Relaxed structures: P-6m2 MoP(0001) on Fd-3m CoAl2O4(111)

6 cells of MoP(0001) on 2 of CoAl2O4(111), with [10-10] along [10-1]; the film is strained by +2.0% and +2.0% in the plane and −1.1% along its normal. The learned potential PET-MAD placed the film on the substrate, for up to three pairs of terminations. DFT then relaxed up to 6 Å on each side of the interface, with the rest of the substrate held and the rest of the film rigid, and the same atoms of each slab alone.

The interface (32 Al, 16 Co, 24 Mo, 64 O and 24 P atoms), relaxed in r2SCAN+rVV10:
160
Lattice="5.7049 0 0 0 9.8811 0 0 0 46.08" pbc="T T F"
O 3.497 2.954 6.842
Co 3.977 4.38 7.954
Al 2.922 1.982 8.111
Co 0.014 0.036 8.788
O 1.588 1.062 8.971
O 4.103 0.99 9.104
O 4.412 5.747 9.163
O 0.009 8.125 9.195
O 2.784 8.288 9.269
O 2.813 3.254 9.382
O 5.609 3.371 9.367
Al 4.222 7.389 9.986
Al 2.874 0.005 10.219
Al 1.354 2.588 10.263
Al 1.383 7.635 10.275
Al 4.23 2.523 10.368
Al 5.468 4.9 10.372
O 0.082 6.554 11.107
O 2.8 1.614 11.217
O 2.814 6.805 11.288
O 4.119 8.982 11.33
O 5.681 1.839 11.367
O 1.177 4.081 11.401
O 1.576 9.065 11.391
O 4.347 4.019 11.516
Co 5.654 0.018 12.031
Co 2.751 5.017 12.001
Al 5.691 3.296 12.63
Al 2.88 8.249 12.557
Co 0.005 6.59 13.116
Co 2.846 1.641 13.162
O 1.263 2.565 13.818
O 4.442 2.565 13.818
O 0 4.752 13.818
O 1.59 7.505 13.818
O 4.115 7.505 13.818
O 2.852 9.692 13.818
O 0 0 13.952
O 2.852 4.941 13.952
Al 0 1.647 14.916
Al 1.426 4.117 14.916
Al 4.279 4.117 14.916
Al 2.852 6.587 14.916
Al 1.426 9.058 14.916
Al 4.279 9.058 14.916
O 0 3.294 15.88
O 2.852 8.234 15.88
O 1.263 0.729 16.014
O 4.442 0.729 16.014
O 2.852 3.482 16.014
O 1.59 5.67 16.014
O 4.115 5.67 16.014
O 0 8.423 16.014
Co 2.852 1.647 16.663
Co 0 6.587 16.663
Al 0 0 17.245
Al 2.852 4.941 17.245
Co 0 3.294 17.828
Co 2.852 8.234 17.828
O 0 1.458 18.477
O 1.59 4.212 18.477
O 4.115 4.212 18.477
O 2.852 6.399 18.477
O 1.263 9.152 18.477
O 4.442 9.152 18.477
O 2.852 1.647 18.61
O 0 6.587 18.61
Al 1.426 0.823 19.574
Al 4.279 0.823 19.574
Al 2.852 3.294 19.574
Al 1.426 5.764 19.574
Al 4.279 5.764 19.574
Al 0 8.234 19.574
O 0 0 20.538
O 2.852 4.941 20.538
O 2.852 0.189 20.672
O 1.59 2.376 20.672
O 4.115 2.376 20.672
O 0 5.129 20.672
O 1.263 7.316 20.672
O 4.442 7.316 20.672
Co 5.704 3.292 21.316
Co 2.861 8.232 21.422
Al 2.845 1.629 21.864
Al 0.005 6.591 21.941
Co 2.798 4.905 22.478
Co 5.625 9.775 22.488
O 1.51 0.901 23.005
O 4.047 0.823 23.09
O 2.851 3.067 23.083
O 4.415 5.777 23.13
O 1.265 5.874 23.182
O 5.635 7.987 23.241
O 5.688 3.267 23.259
O 2.912 8.211 23.494
Al 2.615 0.036 24.176
Al 1.434 2.41 24.151
Al 4.228 2.357 24.195
Al 0.021 4.919 24.221
Al 4.209 7.157 24.327
Al 1.351 7.396 24.512
O 2.825 1.57 25.105
O 5.659 1.719 25.203
O 1.331 3.974 25.256
O 4.446 3.985 25.316
O 5.627 6.495 25.289
O 1.422 9.074 25.273
O 2.813 6.713 25.539
Co 2.909 4.835 26.155
Al 0.088 3.17 26.308
Co 0.177 0.028 26.369
O 1.443 2.048 27.251
Mo 2.585 6.653 28.082
Mo 2.317 0.429 28.24
Mo 5.101 8.497 28.204
Mo 2.318 3.503 28.348
Mo 5.043 5.034 28.251
Mo 5.421 1.772 28.417
P 1.412 8.398 29.496
P 1.338 5.222 29.611
P 4.208 0.152 29.725
P 4.255 3.43 29.748
P 4.257 6.765 29.694
P 1.46 1.833 29.976
Mo 2.346 0.095 31.342
Mo 5.194 5.135 31.324
Mo 2.339 6.778 31.273
Mo 5.204 8.378 31.304
Mo 5.185 1.798 31.38
Mo 2.369 3.538 31.372
P 4.243 0.141 32.9
P 1.413 1.814 32.902
P 4.255 3.474 32.904
P 1.382 5.146 32.89
P 4.234 6.76 32.89
P 1.379 8.379 32.882
Mo 2.344 0.169 34.463
Mo 5.197 1.816 34.463
Mo 2.344 3.463 34.463
Mo 5.197 5.11 34.463
Mo 2.344 6.757 34.463
Mo 5.197 8.403 34.463
P 4.246 0.169 36.037
P 1.393 1.816 36.037
P 4.246 3.463 36.037
P 1.393 5.11 36.037
P 4.246 6.757 36.037
P 1.393 8.404 36.037
Mo 2.343 0.164 37.615
Mo 5.196 1.811 37.615
Mo 2.343 3.458 37.615
Mo 5.196 5.104 37.615
Mo 2.343 6.751 37.615
Mo 5.196 8.398 37.615
P 4.245 0.161 39.161
P 1.392 1.808 39.161
P 4.245 3.455 39.161
P 1.392 5.102 39.161
P 4.245 6.749 39.161
P 1.392 8.396 39.161

The slab of Fd-3m CoAl2O4(111) alone (32 Al, 16 Co and 64 O atoms), relaxed in r2SCAN+rVV10:
112
Lattice="5.7049 0 0 0 9.8811 0 0 0 34.56" pbc="T T F"
O 3.497 2.954 6.878
Co 3.977 4.38 7.99
Al 2.922 1.982 8.148
Co 0.014 0.036 8.824
O 1.588 1.062 9.007
O 4.103 0.99 9.14
O 4.412 5.747 9.199
O 0.009 8.125 9.231
O 2.784 8.288 9.305
O 2.813 3.254 9.417
O 5.609 3.371 9.403
Al 4.222 7.389 10.022
Al 2.874 0.005 10.255
Al 1.354 2.588 10.299
Al 1.383 7.635 10.311
Al 4.23 2.523 10.404
Al 5.468 4.9 10.408
O 0.082 6.554 11.143
O 2.8 1.614 11.253
O 2.814 6.805 11.324
O 5.681 1.839 11.403
O 1.177 4.081 11.437
O 4.119 8.982 11.366
O 1.576 9.065 11.427
O 4.347 4.019 11.552
Co 2.751 5.017 12.037
Co 5.654 0.018 12.067
Al 2.88 8.249 12.593
Al 5.691 3.296 12.666
Co 2.846 1.641 13.198
Co 0.005 6.59 13.152
O 1.263 2.565 13.854
O 4.442 2.565 13.854
O 0 4.752 13.854
O 1.59 7.505 13.854
O 4.115 7.505 13.854
O 2.852 9.692 13.854
O 0 0 13.988
O 2.852 4.941 13.988
Al 0 1.647 14.952
Al 1.426 4.117 14.952
Al 4.279 4.117 14.952
Al 2.852 6.587 14.952
Al 1.426 9.058 14.952
Al 4.279 9.058 14.952
O 0 3.294 15.916
O 2.852 8.234 15.916
O 1.263 0.729 16.05
O 4.442 0.729 16.05
O 2.852 3.482 16.05
O 1.59 5.67 16.05
O 4.115 5.67 16.05
O 0 8.423 16.05
Co 2.852 1.647 16.699
Co 0 6.587 16.699
Al 0 0 17.281
Al 2.852 4.941 17.281
Co 0 3.294 17.863
Co 2.852 8.234 17.863
O 0 1.458 18.512
O 1.59 4.212 18.512
O 4.115 4.212 18.512
O 2.852 6.399 18.512
O 1.263 9.152 18.512
O 4.442 9.152 18.512
O 2.852 1.647 18.646
O 0 6.587 18.646
Al 1.426 0.823 19.61
Al 4.279 0.823 19.61
Al 2.852 3.294 19.61
Al 1.426 5.764 19.61
Al 4.279 5.764 19.61
Al 0 8.234 19.61
O 0 0 20.575
O 2.852 4.941 20.575
O 2.852 0.189 20.708
O 1.59 2.376 20.708
O 4.115 2.376 20.708
O 0 5.129 20.708
O 1.263 7.316 20.708
O 4.442 7.316 20.708
Co 5.701 3.302 21.371
Co 2.861 8.231 21.419
Al 2.839 1.644 21.902
Al 0.025 6.573 21.965
Co 2.798 4.917 22.511
Co 5.6 9.799 22.521
O 1.493 0.926 23.017
O 4.435 5.754 23.13
O 4.023 0.858 23.156
O 2.827 3.082 23.175
O 1.253 5.839 23.194
O 5.662 8.004 23.243
O 5.642 3.312 23.328
O 2.933 8.255 23.428
Al 2.597 0.024 24.158
Al 1.373 2.423 24.165
Al 4.205 2.349 24.287
Al 0.018 4.936 24.303
Al 4.228 7.175 24.252
Al 1.353 7.435 24.543
O 2.728 1.556 25.189
O 5.685 1.693 25.183
O 5.623 6.519 25.264
O 2.847 6.666 25.32
O 1.249 3.965 25.416
O 1.538 9.068 25.35
O 4.429 3.873 25.558
Co 2.864 4.913 25.849
Al 0.068 3.002 26.431
Co 1.188 0.657 26.557
O 0.627 2.033 27.702

The strained slab of P-6m2 MoP(0001) alone (24 Mo and 24 P atoms), relaxed in r2SCAN+rVV10:
48
Lattice="5.7049 0 0 0 9.8811 0 0 0 24" pbc="T T F"
Mo 2.348 0.123 6.593
Mo 5.201 1.77 6.593
Mo 2.348 3.417 6.593
Mo 5.201 5.064 6.593
Mo 2.348 6.711 6.593
Mo 5.201 8.357 6.593
P 4.249 0.123 7.956
P 1.396 1.77 7.956
P 4.249 3.417 7.956
P 1.396 5.064 7.956
P 4.249 6.711 7.956
P 1.396 8.357 7.956
Mo 2.353 0.123 9.619
Mo 5.206 1.77 9.619
Mo 2.353 3.417 9.619
Mo 5.206 5.064 9.619
Mo 2.353 6.71 9.619
Mo 5.206 8.357 9.619
P 4.255 0.123 11.172
P 1.403 1.77 11.172
P 4.255 3.417 11.172
P 1.403 5.064 11.172
P 4.255 6.71 11.172
P 1.403 8.357 11.172
Mo 2.353 0.123 12.751
Mo 5.205 1.77 12.751
Mo 2.353 3.417 12.751
Mo 5.205 5.064 12.751
Mo 2.353 6.71 12.751
Mo 5.205 8.357 12.751
P 4.254 0.123 14.324
P 1.402 1.77 14.324
P 4.254 3.417 14.324
P 1.402 5.064 14.324
P 4.254 6.711 14.324
P 1.402 8.357 14.324
Mo 2.352 0.118 15.903
Mo 5.204 1.765 15.903
Mo 2.352 3.412 15.903
Mo 5.204 5.058 15.903
Mo 2.352 6.705 15.903
Mo 5.204 8.352 15.903
P 4.253 0.115 17.449
P 1.4 1.762 17.449
P 4.253 3.409 17.449
P 1.4 5.056 17.449
P 4.253 6.703 17.449
P 1.4 8.35 17.449

The interface (32 Al, 16 Co, 24 Mo, 64 O and 24 P atoms), relaxed in r2SCAN+rVV10:
160
Lattice="5.7049 0 0 0 9.8811 0 0 0 46.08" pbc="T T F"
O 0.634 7.899 6.879
Co 1.117 9.325 7.992
Al 0.065 6.923 8.149
Co 2.865 4.976 8.828
O 4.44 6 9.008
O 1.248 5.93 9.139
O 1.556 0.803 9.204
O 2.86 3.181 9.23
O 5.634 3.349 9.31
O 5.665 8.195 9.419
O 2.756 8.313 9.404
Al 1.367 2.448 10.023
Al 4.235 2.695 10.315
Al 0.02 4.945 10.258
Al 4.205 7.527 10.299
Al 1.376 7.465 10.404
Al 2.613 9.84 10.41
O 2.935 1.612 11.143
O 5.666 1.865 11.328
O 5.653 6.555 11.254
O 1.264 4.042 11.369
O 4.428 4.125 11.43
O 2.826 6.78 11.404
O 4.032 9.019 11.436
O 1.494 8.958 11.554
Co 5.603 0.077 12.038
Co 2.801 4.958 12.069
Al 0.027 3.308 12.595
Al 2.839 8.237 12.668
Co 2.858 1.649 13.153
Co 5.698 6.581 13.2
O 1.263 2.565 13.855
O 4.442 2.565 13.855
O 0 4.752 13.855
O 1.59 7.505 13.855
O 4.115 7.505 13.855
O 2.852 9.692 13.855
O 0 0 13.989
O 2.852 4.941 13.989
Al 0 1.647 14.953
Al 1.426 4.117 14.953
Al 4.279 4.117 14.953
Al 2.852 6.587 14.953
Al 1.426 9.058 14.953
Al 4.279 9.058 14.953
O 0 3.294 15.917
O 2.852 8.234 15.917
O 1.263 0.729 16.051
O 4.442 0.729 16.051
O 2.852 3.482 16.051
O 1.59 5.67 16.051
O 4.115 5.67 16.051
O 0 8.423 16.051
Co 2.852 1.647 16.7
Co 0 6.587 16.7
Al 0 0 17.282
Al 2.852 4.941 17.282
Co 0 3.294 17.864
Co 2.852 8.234 17.864
O 0 1.458 18.513
O 1.59 4.212 18.513
O 4.115 4.212 18.513
O 2.852 6.399 18.513
O 1.263 9.152 18.513
O 4.442 9.152 18.513
O 2.852 1.647 18.647
O 0 6.587 18.647
Al 1.426 0.823 19.611
Al 4.279 0.823 19.611
Al 2.852 3.294 19.611
Al 1.426 5.764 19.611
Al 4.279 5.764 19.611
Al 0 8.234 19.611
O 0 0 20.575
O 2.852 4.941 20.575
O 2.852 0.189 20.709
O 1.59 2.376 20.709
O 4.115 2.376 20.709
O 0 5.129 20.709
O 1.263 7.316 20.709
O 4.442 7.316 20.709
Co 2.852 8.236 21.309
Co 0.009 3.29 21.469
Al 5.687 6.553 21.897
Al 2.864 1.666 21.983
Co 2.756 4.831 22.531
Co 5.64 9.855 22.515
O 1.184 5.771 23.09
O 4.354 5.834 23.079
O 5.679 7.999 23.111
O 1.559 0.851 23.155
O 4.114 0.943 23.215
O 2.848 8.216 23.241
O 2.781 3.058 23.315
O 0.05 3.261 23.526
Al 1.397 7.333 24.118
Al 4.265 7.342 24.175
Al 2.881 9.875 24.221
Al 5.392 4.924 24.266
Al 1.342 2.216 24.363
Al 4.185 2.509 24.634
O 0.07 6.483 25.154
O 2.74 6.683 25.196
O 4.179 8.903 25.238
O 2.756 1.552 25.348
O 1.589 8.941 25.261
O 4.349 4.107 25.457
O 5.661 1.749 25.602
Co 0.077 9.722 26.141
Al 2.917 8.141 26.294
Co 1.49 5.692 26.481
O 4.258 7.01 27.203
Mo 5.452 1.655 27.943
Mo 2.31 3.724 28.112
Mo 2.175 0.201 28.167
Mo 5.194 5.411 28.154
Mo 5.159 8.484 28.288
Mo 2.537 6.807 28.384
P 4.3 3.506 29.429
P 1.43 1.982 29.544
P 4.197 0.338 29.555
P 1.363 5.167 29.678
P 1.405 8.482 29.704
P 4.333 6.841 29.933
Mo 2.355 0.304 31.241
Mo 5.22 1.916 31.175
Mo 2.38 3.517 31.221
Mo 5.223 5.097 31.274
Mo 2.343 6.827 31.323
Mo 5.24 8.565 31.309
P 4.25 0.292 32.818
P 1.402 1.912 32.813
P 4.247 3.511 32.809
P 1.413 5.16 32.832
P 4.285 6.835 32.831
P 1.425 8.51 32.831
Mo 2.364 0.253 34.389
Mo 5.216 1.9 34.389
Mo 2.364 3.547 34.389
Mo 5.216 5.194 34.389
Mo 2.364 6.84 34.389
Mo 5.216 8.487 34.389
P 4.265 0.253 35.962
P 1.413 1.9 35.962
P 4.265 3.547 35.962
P 1.413 5.194 35.962
P 4.265 6.84 35.962
P 1.413 8.487 35.962
Mo 2.363 0.248 37.541
Mo 5.215 1.894 37.541
Mo 2.363 3.541 37.541
Mo 5.215 5.188 37.541
Mo 2.363 6.835 37.541
Mo 5.215 8.482 37.541
P 4.264 0.245 39.087
P 1.411 1.892 39.087
P 4.264 3.539 39.087
P 1.411 5.186 39.087
P 4.264 6.832 39.087
P 1.411 8.479 39.087

The interface (32 Al, 16 Co, 24 Mo, 64 O and 24 P atoms), relaxed in r2SCAN+rVV10:
160
Lattice="5.7049 0 0 0 9.8811 0 0 0 46.08" pbc="T T F"
O 3.497 2.954 6.736
Co 3.977 4.38 7.848
Al 2.922 1.982 8.006
Co 0.014 0.036 8.682
O 1.588 1.062 8.865
O 4.103 0.99 8.998
O 4.412 5.747 9.057
O 0.009 8.125 9.09
O 2.784 8.288 9.164
O 2.813 3.254 9.276
O 5.609 3.371 9.261
Al 4.222 7.389 9.88
Al 2.874 0.005 10.113
Al 1.354 2.588 10.158
Al 1.383 7.635 10.169
Al 4.23 2.523 10.262
Al 5.468 4.9 10.266
O 0.082 6.554 11.001
O 2.8 1.614 11.111
O 2.814 6.805 11.182
O 4.119 8.982 11.225
O 5.681 1.839 11.261
O 1.177 4.081 11.295
O 1.576 9.065 11.285
O 4.347 4.019 11.41
Co 5.654 0.018 11.925
Co 2.751 5.017 11.895
Al 5.691 3.296 12.524
Al 2.88 8.249 12.451
Co 0.005 6.59 13.01
Co 2.846 1.641 13.057
O 1.263 2.565 13.713
O 4.442 2.565 13.713
O 0 4.752 13.713
O 1.59 7.505 13.713
O 4.115 7.505 13.713
O 2.852 9.692 13.713
O 0 0 13.846
O 2.852 4.941 13.846
Al 0 1.647 14.81
Al 1.426 4.117 14.81
Al 4.279 4.117 14.81
Al 2.852 6.587 14.81
Al 1.426 9.058 14.81
Al 4.279 9.058 14.81
O 0 3.294 15.775
O 2.852 8.234 15.775
O 1.263 0.729 15.908
O 4.442 0.729 15.908
O 2.852 3.482 15.908
O 1.59 5.67 15.908
O 4.115 5.67 15.908
O 0 8.423 15.908
Co 2.852 1.647 16.557
Co 0 6.587 16.557
Al 0 0 17.14
Al 2.852 4.941 17.14
Co 0 3.294 17.722
Co 2.852 8.234 17.722
O 0 1.458 18.371
O 1.59 4.212 18.371
O 4.115 4.212 18.371
O 2.852 6.399 18.371
O 1.263 9.152 18.371
O 4.442 9.152 18.371
O 2.852 1.647 18.504
O 0 6.587 18.504
Al 1.426 0.823 19.469
Al 4.279 0.823 19.469
Al 2.852 3.294 19.469
Al 1.426 5.764 19.469
Al 4.279 5.764 19.469
Al 0 8.234 19.469
O 0 0 20.433
O 2.852 4.941 20.433
O 2.852 0.189 20.566
O 1.59 2.376 20.566
O 4.115 2.376 20.566
O 0 5.129 20.566
O 1.263 7.316 20.566
O 4.442 7.316 20.566
Co 5.702 3.296 21.254
Co 2.861 8.234 21.288
Al 2.842 1.651 21.773
Al 0.013 6.575 21.817
Co 2.788 4.92 22.377
Co 5.613 9.801 22.382
O 1.485 0.935 22.895
O 4.056 0.866 23.002
O 2.828 3.096 23.005
O 1.242 5.84 23.034
O 4.425 5.756 22.963
O 5.648 8.003 23.063
O 5.661 3.272 23.207
O 2.935 8.268 23.295
Al 2.604 0.043 24.034
Al 1.413 2.446 24.09
Al 4.214 7.161 24.115
Al 4.204 2.394 24.171
Al 5.687 4.927 24.17
Al 1.365 7.39 24.359
O 2.786 1.563 24.994
O 5.624 6.534 25.101
O 1.452 9.05 25.127
O 5.655 1.744 25.199
O 1.275 4.006 25.236
O 2.843 6.644 25.161
O 4.399 3.968 25.321
Co 2.806 4.992 26.071
Al 0.085 3.178 26.316
Co 0.68 0.297 26.403
O 1.489 2.039 27.156
P 5.057 0.222 28.387
P 2.224 5.196 28.389
P 5.022 6.864 28.416
P 2.123 8.559 28.407
P 5.05 3.61 28.508
P 2.017 1.971 28.631
Mo 4.074 1.906 29.971
Mo 4.083 5.249 30.008
Mo 1.226 6.877 29.95
Mo 4.069 8.506 29.961
Mo 1.191 0.235 30.066
Mo 1.205 3.657 30.084
P 5 0.268 31.582
P 2.163 1.932 31.579
P 4.999 3.572 31.597
P 2.19 5.264 31.615
P 5.035 6.885 31.579
P 2.181 8.499 31.603
Mo 4.059 1.923 33.148
Mo 1.212 0.28 33.158
Mo 1.214 3.586 33.161
Mo 4.077 5.236 33.155
Mo 1.21 6.879 33.153
Mo 4.069 8.513 33.15
P 5.016 0.285 34.732
P 2.164 1.932 34.732
P 5.016 3.579 34.732
P 2.164 5.226 34.732
P 5.016 6.873 34.732
P 2.164 8.52 34.732
Mo 1.212 0.285 36.294
Mo 4.065 1.932 36.294
Mo 1.212 3.579 36.294
Mo 4.065 5.226 36.294
Mo 1.212 6.873 36.294
Mo 4.065 8.52 36.294
P 5.015 0.286 37.945
P 2.163 1.933 37.945
P 5.015 3.58 37.945
P 2.163 5.227 37.945
P 5.015 6.874 37.945
P 2.163 8.521 37.945
Mo 1.211 0.286 39.344
Mo 4.063 1.933 39.344
Mo 1.211 3.58 39.344
Mo 4.063 5.226 39.344
Mo 1.211 6.873 39.344
Mo 4.063 8.52 39.344

The strained slab of P-6m2 MoP(0001) alone (24 Mo and 24 P atoms), relaxed in r2SCAN+rVV10:
48
Lattice="5.7049 0 0 0 9.8811 0 0 0 24" pbc="T T F"
P 5.023 0.28 6.577
P 2.171 1.926 6.577
P 5.023 3.574 6.577
P 2.171 5.221 6.577
P 5.023 6.867 6.577
P 2.171 8.514 6.577
Mo 1.216 0.28 8.096
Mo 4.069 1.927 8.096
Mo 1.217 3.574 8.096
Mo 4.069 5.22 8.096
Mo 1.216 6.867 8.096
Mo 4.069 8.514 8.096
P 5.021 0.28 9.712
P 2.169 1.927 9.712
P 5.021 3.574 9.712
P 2.169 5.221 9.712
P 5.021 6.867 9.713
P 2.168 8.514 9.713
Mo 1.214 0.28 11.261
Mo 4.067 1.927 11.261
Mo 1.214 3.574 11.261
Mo 4.067 5.22 11.261
Mo 1.214 6.867 11.261
Mo 4.066 8.514 11.261
P 5.017 0.28 12.836
P 2.164 1.927 12.836
P 5.017 3.574 12.836
P 2.164 5.22 12.836
P 5.017 6.867 12.836
P 2.164 8.514 12.836
Mo 1.213 0.28 14.399
Mo 4.065 1.927 14.399
Mo 1.213 3.574 14.399
Mo 4.065 5.221 14.399
Mo 1.213 6.867 14.399
Mo 4.065 8.514 14.399
P 5.016 0.281 16.05
P 2.163 1.928 16.05
P 5.016 3.575 16.05
P 2.163 5.221 16.05
P 5.016 6.868 16.05
P 2.163 8.515 16.05
Mo 1.211 0.281 17.448
Mo 4.064 1.927 17.448
Mo 1.211 3.574 17.448
Mo 4.064 5.221 17.448
Mo 1.211 6.868 17.448
Mo 4.064 8.515 17.448
